Relaxed surfaces of Th3As4 (I-43d)

Miller indices refer to the conventional cell with roughly a = 8.9 Å. A slab's termination, or an adsorbate's site, needn't be the most stable one. Unless it was free, the lattice is the bulk crystal's, which may come from another functional.

A (611) slab (64 As and 48 Th atoms), relaxed in r2SCAN+rVV10 with the first 44 atoms held:
112
Lattice="12.546 0 0 0 19.3347 0 0 0 26.4577" pbc="T T F"
As 3.137 9.571 11.138
As 9.41 19.238 11.138
Th 3.921 3.307 11.228
Th 8.625 12.975 11.228
As 8.428 7.282 11.452
As 4.118 16.95 11.452
Th 7.841 2.29 12.127
Th 4.705 11.957 12.127
As 5.292 0.668 12.172
As 7.254 10.335 12.172
As 6.273 4.866 12.308
Th 5.489 7.887 12.307
As 6.273 14.534 12.308
Th 7.057 17.554 12.307
As 3.137 6.009 12.578
As 9.41 15.677 12.578
Th 10.194 9.413 12.667
Th 2.352 19.08 12.667
As 10.391 3.721 12.891
As 2.155 13.388 12.891
As 11.565 6.774 13.611
Th 1.568 8.395 13.567
As 0.981 16.441 13.611
Th 10.978 18.063 13.567
As 0 1.305 13.747
Th 0.784 4.325 13.746
As 0 10.972 13.747
Th 11.762 13.992 13.746
As 3.137 2.447 14.017
As 9.41 12.115 14.017
Th 8.625 5.851 14.106
Th 3.921 15.519 14.106
As 8.428 0.159 14.33
As 4.118 9.827 14.33
As 7.254 3.212 15.05
Th 4.705 4.834 15.006
As 5.292 12.879 15.05
Th 7.841 14.501 15.006
Th 5.489 0.763 15.186
As 6.273 7.41 15.186
Th 7.057 10.431 15.186
As 6.273 17.078 15.186
As 9.41 8.553 15.456
As 3.137 18.221 15.456
As 11.642 1.339 7.817
As 0.904 11.007 7.817
As 0.286 6.131 7.904
As 12.26 15.799 7.904
Th 1.361 3.494 8.123
Th 11.185 13.161 8.123
As 9.204 7.115 8.234
Th 11.642 8.713 8.196
As 3.342 16.783 8.234
Th 0.904 18.381 8.196
Th 8.728 0.95 8.554
As 3.97 4.648 8.562
Th 3.818 10.618 8.554
As 8.576 14.316 8.562
As 5.236 7.919 9.112
As 7.31 17.586 9.112
As 6.279 2.299 9.349
As 6.267 11.966 9.349
Th 6.976 5.325 9.384
Th 7.744 9.358 9.441
Th 5.57 14.992 9.384
Th 4.802 19.026 9.441
As 9.415 3.502 9.686
As 3.131 13.17 9.686
As 2.257 1.178 9.847
Th 2.453 6.869 9.818
As 10.289 10.845 9.847
Th 10.093 16.536 9.818
Th 10.919 5.831 10.609
Th 1.627 15.498 10.609
As 0.93 4.256 10.825
As 11.616 13.923 10.825
Th 11.747 1.762 10.871
As 0.009 8.404 10.893
Th 0.799 11.43 10.871
As 12.537 18.071 10.893
Th 10.192 2.33 15.705
Th 2.354 11.997 15.705
As 2.146 6.246 15.768
As 10.4 15.913 15.768
Th 1.519 1.13 16.449
Th 11.027 10.797 16.449
As 1.064 9.315 16.513
As 11.482 18.982 16.513
Th 11.698 6.865 16.655
Th 0.848 16.533 16.655
As 0.069 3.764 16.863
Th 3.884 8.411 16.911
As 12.477 13.432 16.863
Th 8.662 18.078 16.911
As 9.263 5.082 17.064
As 3.283 14.75 17.064
As 4.075 2.612 17.184
As 8.471 12.279 17.184
Th 7.842 7.581 17.744
Th 4.704 17.249 17.744
Th 6.867 3.408 17.884
Th 5.679 13.076 17.884
As 6.447 0.442 18.133
Th 2.557 4.7 18.109
As 6.099 10.109 18.133
Th 9.989 14.367 18.109
As 5.205 5.95 18.223
As 7.341 15.617 18.223
As 8.785 1.247 18.408
As 3.761 10.914 18.408
As 10.422 8.686 18.512
As 2.124 18.353 18.512

A (411) slab (40 As and 30 Th atoms), relaxed in r2SCAN+rVV10 with the first 28 atoms held:
70
Lattice="12.546 0 0 -6.273 13.3071 0 0 0 26.6649" pbc="T T F"
Th -3.921 11.829 11.339
As 6.273 3.651 11.536
As 3.137 4.758 11.928
Th 5.489 6.654 11.862
As 10.391 2.449 11.992
As 7.254 9.103 11.992
Th 4.705 10.72 12.123
Th -2.352 8.132 12.385
As 6.273 13.262 12.582
Th 0.784 2.957 12.908
As 3.137 1.061 12.973
As -0.981 5.406 13.038
As 2.155 12.06 13.038
Th 1.568 7.023 13.169
Th 8.625 4.436 13.43
As 0 9.565 13.627
As -3.137 10.672 14.019
Th -0.784 12.568 13.953
As 7.254 1.71 14.083
As 4.118 8.363 14.083
Th 4.705 3.327 14.214
Th 10.194 0.739 14.476
As 6.273 5.869 14.673
Th 7.057 8.871 14.999
As 2.155 4.667 15.129
As -3.137 6.976 15.064
As 5.292 11.321 15.129
Th -4.705 12.937 15.26
As 4.345 3.822 8.039
Th 4.121 9.681 8.555
As 5.406 7.088 8.704
As 9.248 2.625 8.809
As 1.673 0.778 8.918
Th 6.987 4.482 8.884
Th 2.662 5.821 9.315
Th 7.89 8.552 9.26
As 6.405 11.106 9.353
As 0.942 3.047 9.748
As 2.886 12.021 9.656
Th 11.502 0.633 9.811
As -2.194 9.801 9.908
Th -1.523 4.655 10.181
Th 3.876 2.177 10.331
As 0.081 7.201 10.348
As 8.522 6.137 10.848
Th 0.615 10.304 10.823
As -0.93 12.888 10.83
As 3.083 8.445 10.867
Th 7.861 1.061 11.091
As -0.024 2.176 15.612
Th 2.391 10.389 15.692
Th -0.665 5.217 16.032
As 4.127 0.925 16.117
Th -1.602 9.428 16.168
As 9.281 3.415 16.344
As 0.928 7.742 16.254
Th 3.775 6.663 16.518
As 0.008 11.779 16.72
Th 6.927 1.357 16.931
Th 7.559 5.672 17.143
As -4.108 10.523 17.154
As 3.231 13.006 17.32
Th 2.372 2.799 17.5
As 5.228 3.97 17.469
As 6.051 8.124 17.877
Th 5.739 11.135 17.967
Th 11.145 1.976 18.175
As 0.942 0.341 18.327
As 3.734 8.962 18.279
As 0.183 4.309 18.656

A (110) slab (16 As and 12 Th atoms), relaxed in r2SCAN+rVV10:
28
Lattice="7.6828 0 0 -2.5609 7.2435 0 0 0 28.166" pbc="T T F"
As 4.737 3.466 7.876
As 0.754 1.127 8.826
Th 1.998 3.783 8.76
Th -1.832 5.525 9.529
As 1.138 6.528 9.728
Th 5.693 1.513 10.038
As -0.078 3.616 10.99
As 3.731 3.595 11.035
Th 1.901 1.266 11.771
As 4.654 6.692 11.948
Th 1.904 5.423 12.479
As 4.691 1.217 13.06
Th 5.712 4.052 13.309
As 0.852 2.906 14.057
As -0.428 6.528 14.109
Th 6.993 0.43 14.857
As 3.411 4.839 15.106
Th 3.185 1.801 15.687
As 5.935 3.071 16.218
Th 0.62 4.887 16.395
As 2.451 7.216 17.131
As -1.359 7.238 17.176
Th 4.412 5.135 18.128
As 2.418 2.906 18.438
Th -0.552 1.903 18.637
As -0.526 4.748 19.34
Th 3.279 0.161 19.406
As 3.456 7.088 20.29

A (100) slab (40 As and 30 Th atoms), relaxed in r2SCAN+rVV10 with the first 26 atoms held:
70
Lattice="8.8714 0 0 0 8.8714 0 0 0 37.7985" pbc="T T F"
As 5.13 5.13 15.157
As 3.742 8.178 15.157
Th 4.436 2.218 15.572
As 7.347 1.524 15.988
As 1.524 2.912 15.988
Th 1.109 0 16.681
Th 7.762 4.436 16.681
As 1.524 5.96 17.375
As 7.347 7.347 17.375
Th 4.436 6.654 17.79
As 3.742 0.694 18.205
As 5.13 3.742 18.205
Th 6.654 1.109 18.899
Th 2.218 3.327 18.899
As 0.694 0.694 19.593
As 8.178 3.742 19.593
Th 0 6.654 20.008
As 2.912 5.96 20.423
As 5.96 7.347 20.423
Th 3.327 0 21.117
Th 5.545 4.436 21.117
As 5.96 1.524 21.811
As 2.912 2.912 21.811
Th 0 2.218 22.226
As 8.178 5.13 22.641
As 0.694 8.178 22.641
Th 1.16 8.499 8.098
As 7.311 7.794 8.31
As 1.796 5.86 8.475
Th 4.655 6.62 9.126
As 3.716 0.61 9.181
As 5.101 3.793 9.378
Th 6.604 1.258 10.018
Th 2.249 3.308 10.056
As 0.658 0.7 10.711
As 8.206 3.733 10.709
Th 8.851 6.585 11.093
As 2.92 5.966 11.584
As 6.02 7.391 11.589
Th 3.319 8.852 12.223
Th 5.564 4.436 12.256
As 5.952 1.503 12.928
As 2.905 2.909 12.92
Th 0.002 2.217 13.353
As 0.691 8.17 13.736
As 8.183 5.13 13.777
Th 2.217 5.545 14.464
Th 6.665 7.761 14.481
Th 2.219 5.545 23.334
Th 6.642 7.761 23.318
As 5.125 5.13 24.022
As 3.744 8.17 24.062
Th 4.433 2.217 24.446
As 7.355 1.503 24.871
As 1.531 2.909 24.879
Th 7.743 4.436 25.543
Th 1.117 8.852 25.575
As 1.516 5.966 26.215
As 7.287 7.391 26.21
Th 4.456 6.585 26.706
As 3.778 0.7 27.087
As 5.101 3.733 27.09
Th 2.187 3.308 27.743
Th 6.703 1.258 27.781
As 8.206 3.793 28.42
As 0.72 0.61 28.618
Th 8.652 6.62 28.673
As 2.64 5.86 29.324
As 5.996 7.794 29.488
Th 3.275 8.499 29.701

A (100) slab (24 As and 18 Th atoms), relaxed in r2SCAN+rVV10 with the first 16 atoms held:
42
Lattice="8.8714 0 0 0 8.8714 0 0 0 28.9271" pbc="T T F"
As 1.524 5.96 12.246
As 7.347 7.347 12.246
Th 4.436 6.654 12.661
As 3.742 0.694 13.076
As 5.13 3.742 13.076
Th 6.654 1.109 13.77
Th 2.218 3.327 13.77
As 0.694 0.694 14.464
As 8.178 3.742 14.464
Th 0 6.654 14.879
As 2.912 5.96 15.294
As 5.96 7.347 15.294
Th 3.327 0 15.988
Th 5.545 4.436 15.988
As 5.96 1.524 16.681
As 2.912 2.912 16.681
As 2.988 3.177 7.907
Th 0.37 2.33 8.409
As 8.264 5.046 8.688
As 0.596 8.28 8.659
Th 2.264 5.708 9.313
Th 6.68 7.547 9.432
As 3.811 8.239 9.992
As 5.136 5.144 10.071
Th 4.327 2.305 10.394
As 7.219 1.504 10.663
As 1.503 2.93 10.99
Th 7.725 4.375 11.496
Th 1.118 8.857 11.501
Th 0 2.219 16.976
As 8.217 5.088 17.465
As 0.655 8.223 17.463
Th 2.212 5.663 18.349
Th 6.662 7.644 18.355
Th 4.435 2.218 19.084
As 5.147 5.056 19.076
As 3.725 8.25 19.081
As 7.21 1.323 19.878
As 1.664 3.116 19.884
Th 1.065 0.268 20.147
Th 7.809 4.169 20.146
As 8.859 6.66 20.731

A (100) slab (24 As and 18 Th atoms), relaxed in r2SCAN+rVV10 with the first 17 atoms held:
42
Lattice="8.8714 0 0 0 8.8714 0 0 0 28.512" pbc="T T F"
As 1.524 5.96 11.831
As 7.347 7.347 11.831
Th 4.436 6.654 12.246
As 3.742 0.694 12.661
As 5.13 3.742 12.661
Th 6.654 1.109 13.355
Th 2.218 3.327 13.355
As 0.694 0.694 14.048
As 8.178 3.742 14.048
Th 0 6.654 14.464
As 2.912 5.96 14.879
As 5.96 7.347 14.879
Th 3.327 0 15.572
Th 5.545 4.436 15.572
As 5.96 1.524 16.266
As 2.912 2.912 16.266
Th 0 2.218 16.681
Th 0 2.218 8.106
As 8.291 5.02 8.199
As 0.58 8.287 8.199
Th 2.186 5.822 9.018
Th 6.685 7.486 9.018
As 5.048 5.029 9.529
As 3.823 8.278 9.529
Th 4.436 2.218 10.193
As 7.271 1.48 10.337
As 1.601 2.956 10.337
Th 1.129 0.03 11.104
Th 7.743 4.406 11.104
As 8.242 5.14 17.082
As 0.629 8.168 17.082
Th 2.3 5.602 17.92
Th 6.571 7.706 17.92
As 5.182 5.032 18.583
As 3.69 8.275 18.583
Th 4.436 2.218 18.692
As 7.233 1.489 19.367
As 1.638 2.946 19.367
Th 0.96 0.094 19.823
Th 7.911 4.341 19.823
As 1.124 6.177 20.743
As 7.747 7.13 20.743

A (211) slab (24 As and 18 Th atoms), relaxed in r2SCAN+rVV10 with the first 18 atoms held:
42
Lattice="7.6828 0 0 0 12.546 0 0 0 26.3738" pbc="T T F"
As 3.441 0 11.32
As 7.282 6.273 11.32
As 4.721 8.428 11.432
As 0.88 10.391 11.432
As 2.482 3.137 11.998
As 6.324 3.137 11.998
Th 0.64 0.784 12.451
Th 4.482 5.489 12.451
As 2.16 7.254 13.243
As 6.002 11.565 13.243
Th 7.043 8.625 13.356
Th 3.201 10.194 13.356
Th 4.482 1.568 13.809
Th 0.64 4.705 13.809
As 2.16 0 14.942
As 6.002 6.273 14.942
As 7.282 2.155 15.053
As 3.441 4.118 15.053
As 2.456 1.834 7.943
As 6.297 4.439 7.943
As 7.61 9.273 8.443
As 3.769 9.546 8.443
Th 5.708 7.09 8.862
Th 1.866 11.729 8.862
As 7.167 0.869 9.646
Th 4.612 2.607 9.562
Th 0.77 3.666 9.562
As 3.326 5.404 9.646
Th 1.964 7.926 10.172
Th 5.806 10.893 10.172
As 1.105 9.326 15.998
As 4.947 9.493 15.998
Th 3.123 6.925 16.078
Th 6.965 11.895 16.078
Th 1.907 2.384 16.905
Th 5.748 3.889 16.905
As 4.629 1.08 17.148
As 0.788 5.193 17.148
Th 6.784 7.585 17.34
Th 2.942 11.234 17.34
As 0.812 0.202 18.436
As 4.653 6.071 18.436

A (310) slab (32 As and 24 Th atoms), relaxed in r2SCAN+rVV10 with the first 25 atoms held:
56
Lattice="8.8714 0 0 -4.4357 14.0269 0 0 0 26.579" pbc="T T F"
Th -2.218 7.364 11.667
Th 0 10.871 11.667
As 0.694 1.928 11.756
As 3.742 6.575 11.842
As 1.524 13.588 11.842
Th 1.109 4.909 12.018
As 3.742 3.244 12.194
As -2.912 10.258 12.194
As 0.694 7.891 12.281
Th 6.654 2.455 12.369
Th 4.436 12.975 12.369
As -1.524 13.149 13.158
Th 3.327 9.117 13.421
As -1.524 5.086 13.683
Th 2.218 1.753 14.473
Th 4.436 5.26 14.473
As 8.178 0.964 14.647
As 5.96 7.977 14.647
As 0.694 10.344 14.561
Th 1.109 13.326 14.823
As 1.524 4.647 15
As 3.742 11.66 15
As 5.13 2.28 15.086
Th 0 7.364 15.174
Th -2.218 10.871 15.174
As 2.79 2.396 8.175
Th -1.14 6.475 8.195
As 5.053 7.523 8.706
As 1.412 5.3 8.917
Th 0.076 2.528 9.03
As -0.595 12.122 8.999
Th 2.132 13.038 9.116
As 5.989 1.837 9.288
Th -3.11 10.526 9.323
As -3.878 13.452 9.335
As -0.563 8.908 9.374
Th 4.304 4.457 9.537
Th 2.259 7.96 9.737
As 7.241 4.719 10.347
Th 3.271 0.664 10.441
As 2.954 10.647 10.715
As 2.924 7.627 16.177
Th 7.666 3.451 16.384
As -1.47 13.472 16.425
Th 2.123 10.321 17.134
Th -4.284 13.605 17.219
As -0.66 9.37 17.368
As 4.976 4.71 17.508
Th 5.767 7.807 17.544
As 1.441 2.388 17.585
Th 2.092 5.21 17.727
Th 4.323 1.663 17.783
As -0.642 6.022 17.784
As 4.959 10.632 17.916
As 1.586 13.245 17.912
As 7.122 1.291 18.679

A (321) slab (40 As and 30 Th atoms), relaxed in r2SCAN+rVV10 with the first 31 atoms held:
70
Lattice="7.6828 0 0 -2.5609 19.1644 0 0 0 28.9583" pbc="T T F"
Th 0.64 14.202 12.034
As 4.721 5.988 12.181
As 3.441 15.57 12.181
Th 4.482 2.909 12.626
As 0.88 7.915 12.552
As 3.441 10.053 12.85
Th 1.921 17.967 13.219
As 2.16 4.493 13.737
Th 0.64 1.882 13.812
As -0.401 16.213 14.035
Th -0.64 5.818 14.108
Th 0.64 10.609 14.108
As -1.359 13.004 14.108
As 2.482 13.004 14.108
Th 3.201 7.358 14.405
As 6.002 8.726 14.552
As 4.721 18.308 14.552
As 3.441 1.071 14.923
Th 4.482 15.229 14.997
As 6.002 3.208 15.221
Th 4.482 11.122 15.59
As 2.16 16.813 16.108
Th 0.64 14.202 16.183
As 2.16 9.368 16.406
Th 3.201 3.764 16.479
As 1.202 6.16 16.479
As 5.043 6.16 16.479
Th -0.64 18.138 16.479
Th 5.762 0.513 16.776
As 0.88 1.881 16.923
As -0.401 11.464 16.923
As 6.163 2.684 8.081
As 4.588 18.201 8.978
Th 3.392 15.524 9.323
Th 5.648 5.228 9.401
As -0.078 7.405 9.374
As 3.745 7.735 9.44
Th 4.622 0.512 9.464
Th 0.558 1.865 9.753
As 3.235 3.314 9.769
As 2.405 12.75 9.8
As -1.671 14.73 10.222
Th 1.82 9.735 10.277
As 1.022 16.941 10.395
Th 1.97 5.767 10.842
Th 5.811 8.649 11.431
As -0.507 11.248 11.35
As -0.413 3.955 11.612
Th -1.841 17.429 11.598
As 2.522 0.684 11.755
As 6.337 0.69 11.821
Th 4.515 12.71 11.788
As 3.469 13.36 17.288
Th -0.716 8.533 17.366
As -1.696 15.485 17.494
Th 7.036 4.241 17.836
Th 2.876 7.308 18.528
As 4.817 2.584 18.707
As 4.622 9.927 18.725
Th 1.948 11.231 18.772
Th 3.204 15.997 18.826
As 1.207 18.305 19.033
As 5.097 18.49 19.031
Th 5.765 12.788 19.072
As 1.881 4.461 19.385
Th 2.174 1.575 19.471
As 0.818 14.025 19.453
As 0.826 8.803 19.822
Th -0.818 16.405 20.068
As 4.742 14.701 20.939
